Relaxed structures: C2/c LiTa3O8(110) on F-43m ZnTe(110)

2 cells of LiTa3O8(110) on 3 of ZnTe(110), with [1-10] along [1-1-2]; the film is strained by +4.9% and +0.4% in the plane and −1.5% along its normal. The learned potential PET-MAD placed the film on the substrate, for up to three pairs of terminations. DFT then relaxed up to 6 Å on each side of the interface, with the rest of the substrate held and the rest of the film rigid, and the same atoms of each slab alone.

The interface (12 Li, 96 O, 36 Ta, 27 Te and 27 Zn atoms), relaxed in r2SCAN+rVV10:
198
Lattice="4.303 6.0853 0 -8.606 6.0853 0 0 0 56" pbc="T T F"
Te -2.155 4.4 7.055
Te 2.148 4.4 7.055
Te -2.155 10.485 7.055
Zn -4.308 5.62 7.783
Zn -0.005 5.62 7.783
Zn -4.308 11.705 7.783
Zn -2.153 3.059 9.316
Zn 2.15 3.059 9.316
Zn -2.153 9.144 9.316
Te -0.003 1.528 9.421
Te -4.306 7.613 9.421
Te -0.003 7.614 9.421
Te -2.151 4.547 11.524
Te 2.152 4.547 11.524
Te -2.151 10.633 11.524
Zn -4.302 6.075 11.568
Zn 0.001 6.075 11.568
Zn -4.302 12.16 11.568
Te 0 1.521 13.69
Zn -2.151 3.043 13.69
Zn 2.151 3.043 13.69
Te -4.303 7.607 13.69
Te 0 7.607 13.69
Zn -2.151 9.128 13.69
Zn 0 0 15.842
Te -6.454 4.564 15.842
Te -2.151 4.564 15.842
Te 2.151 4.564 15.842
Zn -4.303 6.085 15.842
Zn 0 6.085 15.842
Te 0 1.521 17.993
Zn -2.151 3.043 17.993
Zn 2.151 3.043 17.993
Te -4.303 7.607 17.993
Te 0 7.607 17.993
Zn -2.151 9.128 17.993
Te -2.179 4.545 20.142
Zn -8.585 6.073 20.114
Zn -4.331 6.076 20.142
Zn -0.025 6.066 20.119
Te 2.156 4.571 20.151
Te -2.162 10.6 20.2
Te 0.034 1.599 22.204
Zn -2.195 3.021 22.304
Te -4.352 7.557 22.325
Te -0.048 7.581 22.278
Zn 2.198 3.117 22.368
Zn -2.218 9.084 22.404
Zn -0.057 5.582 23.923
Zn -4.304 11.848 23.87
Zn -4.301 5.787 24.247
Te -2.203 4.309 24.535
Te 2.2 4.52 24.592
Te -2.231 10.505 24.645
O -4.232 6.552 26.094
O 0.161 2.963 26.387
Li -3.139 9.69 27.283
O -0.783 5.639 27.476
O -4.998 8.83 27.512
Ta -0.052 3.866 27.842
Ta -4.375 7.029 27.771
O -2.536 7.874 28.02
O 1.754 4.84 28.149
O -6.169 6.32 28.193
O -1.85 3.17 28.314
Li 1.884 6.846 28.398
O -3.269 5.511 28.762
O 0.182 7.918 28.842
O -4.141 11.021 28.814
Ta -1.34 6.738 28.935
O 1.114 2.503 28.973
Ta -5.636 9.826 29.068
Ta -3.426 3.632 29.261
Ta -7.671 6.674 29.267
O -0.972 1.022 29.888
O -5.238 4.075 29.943
O -4.694 8.107 29.94
O -0.371 5.105 29.964
O -2.069 7.256 30.707
O 2.308 4.275 30.822
O -2.612 3.283 30.905
O -6.889 6.303 30.902
Ta 0.538 4.664 31.595
Ta -3.749 7.688 31.576
Ta -1.6 1.495 31.672
Ta -5.913 4.521 31.675
O 1.097 6.624 31.71
O -3.214 9.645 31.704
O 0.252 2.689 31.788
O -4.045 5.725 31.806
O -1.195 5.102 32.49
O -5.498 8.145 32.49
O -0.453 0.359 32.595
O -4.756 3.401 32.595
Ta -2.893 4.252 32.802
Ta -7.196 7.295 32.802
Li -0.725 7.407 32.843
Li -5.028 10.449 32.843
O -2.084 2.598 33.305
O -6.388 5.641 33.305
O 1.392 4.623 33.461
O -2.911 7.666 33.461
O 0.974 1.839 34.52
O -3.329 4.882 34.52
O 0.15 6.908 34.677
O -4.153 9.951 34.677
Li -1.22 2.101 35.147
Li -5.523 5.144 35.147
Ta 0.956 5.254 35.181
Ta -3.347 8.297 35.181
O 2.822 6.102 35.385
O -1.481 9.145 35.385
O -0.741 4.404 35.491
O -5.044 7.446 35.491
O 2.105 3.762 36.164
O -2.198 6.804 36.164
O -3.013 2.903 36.251
Ta -2.492 4.869 36.326
O -7.316 5.945 36.251
Ta -6.795 7.912 36.326
Ta -0.301 8.005 36.32
Ta -4.604 11.047 36.32
O 0.028 2.193 37.104
O -4.275 5.235 37.104
O 0.638 6.227 37.082
O -3.665 9.269 37.082
O 3.267 5.442 38.041
O -1.036 8.485 38.041
O -1.647 4.454 38.063
O -5.95 7.497 38.063
Ta -0.709 2.676 38.826
Ta -5.012 5.719 38.826
Ta 1.484 5.809 38.819
Ta -2.819 8.851 38.819
O -2.295 1.69 38.894
O -6.598 4.733 38.894
O 1.191 3.874 38.98
O -3.112 6.917 38.98
O -0.267 6.277 39.652
O -4.57 9.319 39.652
O 0.475 1.533 39.757
O -3.828 4.576 39.757
Ta -1.965 5.427 39.964
Ta -6.268 8.47 39.964
Li 0.203 8.581 40.006
Li -4.1 11.624 40.006
O -1.157 3.773 40.468
O -5.46 6.816 40.468
O 2.319 5.798 40.624
O -1.983 8.841 40.624
O 1.902 3.014 41.682
O -2.401 6.056 41.682
O 1.077 8.083 41.839
O -3.225 11.126 41.839
Li -0.292 3.276 42.31
Li -4.595 6.318 42.31
Ta 1.884 6.429 42.344
Ta -2.419 9.472 42.344
O -0.553 1.192 42.547
O -4.856 4.235 42.547
O 0.187 5.578 42.654
O -4.116 8.621 42.654
O -2.101 4.062 43.428
O 3.049 4.966 43.367
O -6.404 7.105 43.428
O -1.254 8.008 43.367
Ta -3.705 3.115 43.47
Ta -8.008 6.157 43.47
Ta -1.556 6.032 43.568
Ta -5.859 9.075 43.568
O 1.575 7.404 44.229
O -2.728 10.447 44.229
O 1.043 3.388 44.389
O -3.26 6.43 44.389
O -0.627 5.555 45.18
O -4.93 8.597 45.18
O -0.001 0.552 45.264
O -4.304 3.595 45.264
Ta 2.374 7.043 45.867
Ta -1.929 10.085 45.867
Ta 0.332 3.938 46.168
Ta -3.971 6.981 46.168
O -1.185 2.746 46.278
O 2.255 5.165 46.294
O -5.488 5.789 46.278
O -2.048 8.208 46.294
Li -2.84 3.908 46.636
Li -7.143 6.951 46.636
O 0.879 7.482 46.907
O -3.424 10.524 46.907
O 1.55 2.793 47.058
O -2.752 5.836 47.058
Ta -0.947 6.754 47.404
Ta -5.25 9.797 47.404
O -0.184 4.993 47.659
O -4.487 8.035 47.659
O -1.126 7.431 48.969
O -5.429 10.473 48.969

The strained slab of C2/c LiTa3O8(110) alone (12 Li, 96 O and 36 Ta atoms), relaxed in r2SCAN+rVV10:
144
Lattice="4.303 6.0853 0 -8.606 6.0853 0 0 0 35.84" pbc="T T F"
O 0.133 3.211 6.544
O -4.211 6.282 6.526
O -0.861 5.642 7.842
O -5.167 8.692 7.846
Ta -0.076 3.892 8.102
Ta -4.387 6.941 8.095
O 1.727 4.814 8.464
O -2.577 7.852 8.456
O -1.891 3.143 8.598
O -6.198 6.19 8.598
Li 1.828 6.755 8.835
Li -2.478 9.794 8.839
O 1.023 2.431 9.217
O -3.284 5.47 9.204
O 0.162 7.879 9.231
O -4.138 10.922 9.235
Ta -1.363 6.701 9.341
Ta -5.664 9.747 9.349
Ta -3.402 3.591 9.616
Ta -7.705 6.635 9.619
O -1.021 0.955 10.241
O -5.324 3.997 10.241
O -0.406 5.081 10.323
O -4.709 8.125 10.323
O 2.226 4.195 11.122
O -2.08 7.236 11.114
O -2.609 3.24 11.258
O -6.911 6.282 11.259
Ta 0.524 4.616 11.941
Ta -3.778 7.658 11.941
Ta -1.622 1.447 12.029
Ta -5.925 4.49 12.029
O 0.219 2.633 12.14
O -4.083 5.675 12.14
O 1.074 6.577 12.071
O -3.228 9.619 12.071
O -1.221 5.058 12.846
O -5.524 8.1 12.846
O 3.823 6.4 12.951
O -0.479 9.442 12.951
Ta -2.92 4.208 13.158
Ta -7.223 7.25 13.158
Li -0.751 7.362 13.2
Li -5.054 10.405 13.2
O -2.111 2.554 13.662
O -6.414 5.596 13.662
O 1.365 4.579 13.818
O -2.938 7.621 13.818
O 0.948 1.794 14.877
O -3.355 4.837 14.877
O 0.123 6.864 15.033
O -4.18 9.906 15.033
Li -1.246 2.057 15.504
Li -5.549 5.099 15.504
Ta 0.929 5.21 15.538
Ta -3.374 8.252 15.538
O 2.795 6.058 15.741
O -1.508 9.101 15.741
O -0.767 4.359 15.848
O -5.071 7.402 15.848
O 2.078 3.717 16.521
O -2.225 6.76 16.521
O -3.039 2.858 16.608
O -7.342 5.901 16.608
Ta -2.518 4.825 16.682
Ta -6.821 7.867 16.682
Ta -0.327 7.96 16.677
Ta -4.63 11.003 16.677
O 0.612 6.182 17.438
O -3.691 9.225 17.438
O 0.001 2.148 17.46
O -4.302 5.191 17.46
O -1.673 4.41 18.42
O 3.241 5.398 18.397
O -5.976 7.453 18.42
O -1.062 8.441 18.397
Ta -0.735 2.632 19.182
Ta -5.038 5.675 19.182
Ta 1.457 5.764 19.175
Ta -2.845 8.807 19.175
O -2.321 1.646 19.25
O 1.165 3.83 19.337
O -6.624 4.689 19.25
O -3.138 6.873 19.337
O -0.293 6.232 20.009
O -4.596 9.275 20.009
O 0.448 1.489 20.114
O -3.855 4.532 20.114
Ta -1.992 5.382 20.321
Ta -6.295 8.425 20.321
Li 0.176 8.537 20.362
Li -4.127 11.579 20.362
O -1.183 3.728 20.824
O -5.486 6.771 20.824
O 2.293 5.753 20.98
O -2.01 8.796 20.98
O 1.875 2.969 22.039
O -2.428 6.012 22.039
O 1.051 8.038 22.196
O -3.252 11.081 22.196
Li -0.318 3.231 22.666
Li -4.621 6.274 22.666
Ta 1.857 6.384 22.7
Ta -2.446 9.427 22.7
O -0.58 1.147 22.904
O -4.883 4.19 22.904
O 0.16 5.534 23.01
O -4.143 8.576 23.01
O 3.022 4.921 23.724
O -1.281 7.964 23.724
Ta -3.731 3.07 23.827
O -2.128 4.018 23.785
Ta -8.034 6.113 23.827
O -6.431 7.061 23.785
Ta -1.583 5.988 23.924
Ta -5.886 9.03 23.924
O 1.548 7.36 24.586
O -2.755 10.403 24.586
O 1.016 3.344 24.745
O -3.287 6.386 24.745
O -0.653 5.51 25.536
O -4.956 8.553 25.536
O -0.027 0.507 25.621
O -4.33 3.55 25.621
Ta 2.348 6.998 26.223
Ta -1.955 10.041 26.223
Ta 0.306 3.894 26.525
Ta -3.998 6.937 26.525
O -1.211 2.702 26.635
O -5.514 5.744 26.635
O 2.229 5.121 26.65
O -2.074 8.163 26.65
Li -2.866 3.864 26.992
Li -7.169 6.906 26.992
O 0.852 7.437 27.264
O -3.451 10.48 27.264
O 1.524 2.749 27.415
O -2.779 5.792 27.415
Ta -0.973 6.71 27.76
Ta -5.276 9.752 27.76
O -0.211 4.948 28.015
O -4.514 7.991 28.015
O -1.152 7.386 29.326
O -5.455 10.429 29.326

The interface (12 Li, 96 O, 36 Ta, 27 Te and 27 Zn atoms), relaxed in r2SCAN+rVV10:
198
Lattice="4.303 6.0853 0 -8.606 6.0853 0 0 0 56" pbc="T T F"
Te -2.155 4.4 6.928
Te 2.148 4.4 6.928
Te -2.155 10.485 6.928
Zn -4.308 5.62 7.657
Zn -0.005 5.62 7.657
Zn -4.308 11.705 7.657
Zn -2.153 3.059 9.189
Zn 2.15 3.059 9.189
Zn -2.153 9.144 9.189
Te -0.003 1.528 9.294
Te -4.306 7.613 9.294
Te -0.003 7.614 9.294
Te -2.151 4.547 11.397
Te 2.152 4.547 11.397
Zn -4.302 6.075 11.441
Zn 0.001 6.075 11.441
Te -2.151 10.633 11.397
Zn -4.302 12.16 11.441
Te 0 1.521 13.563
Zn -2.151 3.043 13.563
Zn 2.151 3.043 13.563
Te -4.303 7.607 13.563
Te 0 7.607 13.563
Zn -2.151 9.128 13.563
Zn 0 0 15.715
Te -6.454 4.564 15.715
Te -2.151 4.564 15.715
Te 2.151 4.564 15.715
Zn -4.303 6.085 15.715
Zn 0 6.085 15.715
Te 0 1.521 17.866
Zn -2.151 3.043 17.866
Zn 2.151 3.043 17.866
Te -4.303 7.607 17.866
Te 0 7.607 17.866
Zn -2.151 9.128 17.866
Te -2.134 4.574 20.004
Zn -4.309 6.075 19.993
Zn 0.027 6.083 19.99
Te -2.167 10.653 20.005
Zn -0.025 0.019 20.059
Te 2.145 4.531 20.057
Te -4.347 7.646 22.115
Te 0.051 7.687 22.088
Zn -2.057 3.082 22.179
Zn -2.169 9.136 22.157
Te -0.011 1.441 22.288
Zn 2.076 3.077 22.289
Zn -4.374 5.628 23.708
Zn 0.136 5.747 23.747
Te -2.093 4.622 24.309
Zn -4.354 11.86 24.325
Te -2.156 10.412 24.418
Te 2.088 4.341 24.584
O 0.121 0.353 26.226
Li -2.294 2.744 26.21
O -4.129 2.963 26.438
Li -6.48 6.513 26.389
O -5.252 5.547 27.539
O -0.985 2.551 27.563
Ta -0.193 0.848 27.951
Ta -4.484 3.798 27.955
O -6.91 7.604 28.082
O -2.669 4.636 28.186
O 2.331 6.203 28.298
O -1.973 9.217 28.374
O -3.438 11.468 28.923
O 0.002 4.845 28.978
O -4.303 7.863 28.985
O 0.934 8.453 29.051
Ta -1.441 3.655 29.166
Ta -5.692 6.626 29.163
Ta 0.797 6.552 29.393
Ta -3.527 9.59 29.388
O -0.45 1.902 29.988
O -4.782 4.967 30.037
O -1.014 7.028 30.096
O -5.344 10.062 30.096
O -6.472 7.167 30.849
O -2.14 4.149 30.902
O 1.625 6.214 31.025
O -2.699 9.266 31.031
Ta 0.42 1.514 31.714
Ta -3.874 4.559 31.734
O 0.962 3.457 31.825
Ta 2.579 4.419 31.791
O -3.335 6.511 31.828
Ta -1.719 7.471 31.788
O 0.155 8.691 31.945
O -4.15 11.73 31.937
O -1.302 1.963 32.613
O -5.605 5.005 32.613
O -0.56 6.348 32.718
O -4.863 9.39 32.718
Ta 1.303 7.198 32.925
Ta -3 10.241 32.925
Li -0.832 4.267 32.967
Li -5.135 7.31 32.967
O 2.111 5.544 33.428
O -2.191 8.587 33.428
O -3.018 4.527 33.585
O -7.321 7.569 33.585
O 0.867 7.828 34.643
O -3.436 10.87 34.643
O 0.042 3.769 34.8
O -4.26 6.812 34.8
Ta 0.849 2.115 35.304
Li 2.976 5.047 35.271
Ta -3.454 5.158 35.304
Li -1.327 8.09 35.271
O -1.588 6.006 35.508
O -5.891 9.049 35.508
O -0.848 1.264 35.615
O -5.151 4.307 35.615
O -2.305 3.665 36.288
O -6.608 6.708 36.288
Ta -0.408 4.865 36.444
O 1.183 5.849 36.375
Ta 1.704 7.815 36.449
Ta -4.711 7.908 36.444
O -3.12 8.891 36.375
Ta -2.599 10.858 36.449
O 0.531 3.087 37.205
O -3.772 6.13 37.205
O -0.079 8.181 37.227
O -4.382 11.224 37.227
O -1.754 1.315 38.187
O -6.057 4.358 38.187
O -1.143 5.346 38.164
O -5.446 8.388 38.164
Ta 1.377 2.669 38.942
Ta 3.487 5.623 38.949
Ta -2.926 5.712 38.942
Ta -0.816 8.665 38.949
O 1.901 4.636 39.017
O -2.402 7.679 39.017
O -3.219 3.778 39.104
O -7.522 6.82 39.104
O -0.374 3.137 39.776
O -4.677 6.18 39.776
O 0.368 7.522 39.881
O -3.935 10.565 39.881
Ta -2.072 2.288 40.088
Ta -6.375 5.33 40.088
Li 0.096 5.442 40.129
Li -4.207 8.485 40.129
O 3.039 6.719 40.591
O -1.264 9.762 40.591
O -2.09 5.701 40.747
O -6.394 8.744 40.747
O -2.508 2.917 41.806
O -6.811 5.96 41.806
O 0.97 4.944 41.963
O -3.333 7.986 41.963
Li 3.904 6.222 42.433
Li -0.399 9.264 42.433
Ta 1.777 3.29 42.467
Ta -2.526 6.332 42.467
O -0.66 7.181 42.671
O -4.963 10.223 42.671
O 0.08 2.439 42.777
O -4.223 5.482 42.777
O -1.378 4.846 43.461
O -5.681 7.889 43.461
Ta 0.515 6.079 43.6
O 2.129 7.029 43.556
Ta -3.788 9.121 43.6
O -2.174 10.071 43.556
Ta -1.636 2.899 43.677
Ta -5.939 5.942 43.677
O 1.457 4.275 44.353
O -2.846 7.317 44.353
O -3.365 3.29 44.532
O -7.668 6.332 44.532
O -0.177 6.519 45.296
O -4.48 9.562 45.296
O -0.745 2.472 45.374
O -5.048 5.515 45.374
Ta 2.296 3.938 45.987
Ta -2.007 6.981 45.987
Ta 0.189 0.795 46.231
Ta -4.114 3.838 46.231
O -2.102 5.103 46.407
O 3.093 5.65 46.416
O -6.405 8.146 46.407
O -1.21 8.692 46.416
O 0.783 4.311 47.077
O -3.519 7.354 47.077
O -2.896 2.897 47.319
O -7.199 5.94 47.319
Ta -1.017 3.636 47.477
Ta -5.32 6.679 47.477
O -0.256 1.887 47.85
O -4.559 4.929 47.85
Li -3.264 4.162 48.98
Li -7.567 7.204 48.98
O -1.393 4.281 49.081
O -5.696 7.324 49.081

The strained slab of C2/c LiTa3O8(110) alone (12 Li, 96 O and 36 Ta atoms), relaxed in r2SCAN+rVV10:
144
Lattice="4.303 6.0853 0 -8.606 6.0853 0 0 0 35.84" pbc="T T F"
O -4.128 3.157 6.543
O -8.431 6.201 6.542
Li -2.246 3.291 6.614
Li -6.549 6.336 6.614
O -0.956 2.504 7.76
O -5.259 5.547 7.76
Ta -0.194 0.764 8.147
Ta -4.497 3.807 8.146
O -2.616 4.546 8.304
O -6.919 7.589 8.304
O 2.318 6.158 8.549
O -1.985 9.2 8.549
O -0.004 4.817 9.211
O -4.307 7.86 9.211
O 0.902 8.417 9.213
O -3.401 11.46 9.213
Ta -1.408 3.592 9.39
Ta -5.711 6.635 9.39
Ta 0.794 6.533 9.62
Ta -3.509 9.576 9.62
O -0.464 1.917 10.244
O -4.767 4.959 10.244
O -1.026 7.008 10.323
O -5.329 10.05 10.323
O -2.159 4.132 11.086
O -6.461 7.175 11.086
O 1.626 6.209 11.256
O -2.677 9.252 11.256
Ta 0.428 1.511 11.949
Ta -3.875 4.554 11.949
Ta 2.589 4.415 12.016
Ta -1.714 7.458 12.016
O 0.971 3.455 12.058
O -3.332 6.498 12.058
O 0.162 8.682 12.167
O -4.141 11.725 12.167
O -1.295 1.955 12.842
O -5.598 4.998 12.842
O -0.553 6.34 12.947
O -4.856 9.382 12.947
Li -0.825 4.26 13.195
Ta 1.31 7.19 13.154
Li -5.128 7.302 13.195
Ta -2.993 10.233 13.154
O 2.118 5.536 13.657
O -2.184 8.579 13.657
O -3.011 4.519 13.813
O -7.314 7.561 13.813
O 0.874 7.82 14.872
O -3.429 10.863 14.872
O 0.05 3.761 15.029
O -4.253 6.804 15.029
Ta 0.856 2.107 15.533
Li 2.983 5.039 15.499
Ta -3.447 5.15 15.533
Li -1.32 8.082 15.499
O -1.581 5.998 15.737
O -5.884 9.041 15.737
O -0.841 1.256 15.843
O -5.144 4.299 15.843
O -2.298 3.657 16.516
O -6.601 6.7 16.516
O 1.19 5.841 16.603
O -3.113 8.884 16.603
Ta -0.401 4.857 16.672
Ta 1.711 7.807 16.678
Ta -4.704 7.9 16.672
Ta -2.592 10.85 16.678
O 0.538 3.08 17.434
O -3.765 6.122 17.434
O -0.072 8.174 17.456
O -4.375 11.216 17.456
O -1.747 1.307 18.415
O -6.05 4.35 18.415
O -1.136 5.338 18.393
O -5.439 8.381 18.393
Ta 1.384 2.662 19.171
O 1.908 4.629 19.246
Ta 3.494 5.615 19.178
Ta -2.919 5.704 19.171
O -2.395 7.671 19.246
Ta -0.809 8.658 19.178
O -3.212 3.77 19.332
O -7.515 6.813 19.332
O -0.367 3.13 20.004
O -4.67 6.172 20.004
O 0.375 7.514 20.109
O -3.928 10.557 20.109
Ta -2.065 2.28 20.316
Ta -6.368 5.322 20.316
Li 0.103 5.434 20.358
Li -4.2 8.477 20.358
O 3.046 6.711 20.82
O -1.257 9.754 20.82
O -2.083 5.693 20.976
O -6.386 8.736 20.976
O -2.501 2.909 22.034
O -6.804 5.952 22.034
O 0.977 4.936 22.191
O -3.325 7.978 22.191
Ta 1.784 3.282 22.695
Li 3.911 6.214 22.662
Ta -2.519 6.324 22.695
Li -0.392 9.257 22.662
O -0.653 7.173 22.899
O -4.956 10.215 22.899
O 0.087 2.431 23.006
O -4.216 5.474 23.006
O -1.371 4.838 23.69
O -5.674 7.881 23.69
Ta 0.522 6.071 23.829
O 2.136 7.021 23.784
Ta -3.781 9.114 23.829
O -2.167 10.063 23.784
Ta -1.629 2.892 23.906
Ta -5.932 5.934 23.906
O 1.464 4.267 24.581
O -2.839 7.31 24.581
O -3.358 3.282 24.76
O -7.661 6.325 24.76
O -0.17 6.511 25.525
O -4.473 9.554 25.525
O -0.738 2.464 25.602
O -5.041 5.507 25.602
Ta 2.303 3.93 26.215
Ta -2 6.973 26.215
Ta 0.196 0.787 26.46
Ta -4.107 3.83 26.46
O -2.095 5.095 26.635
O 3.1 5.642 26.645
O -6.398 8.138 26.635
O -1.203 8.684 26.645
O 0.79 4.304 27.306
O -3.512 7.346 27.306
O -2.889 2.889 27.547
O -7.192 5.932 27.547
Ta -1.01 3.628 27.706
Ta -5.313 6.671 27.706
O -0.249 1.879 28.078
O -4.552 4.922 28.078
Li -3.257 4.154 29.209
Li -7.56 7.196 29.209
O -1.386 4.273 29.309
O -5.689 7.316 29.309
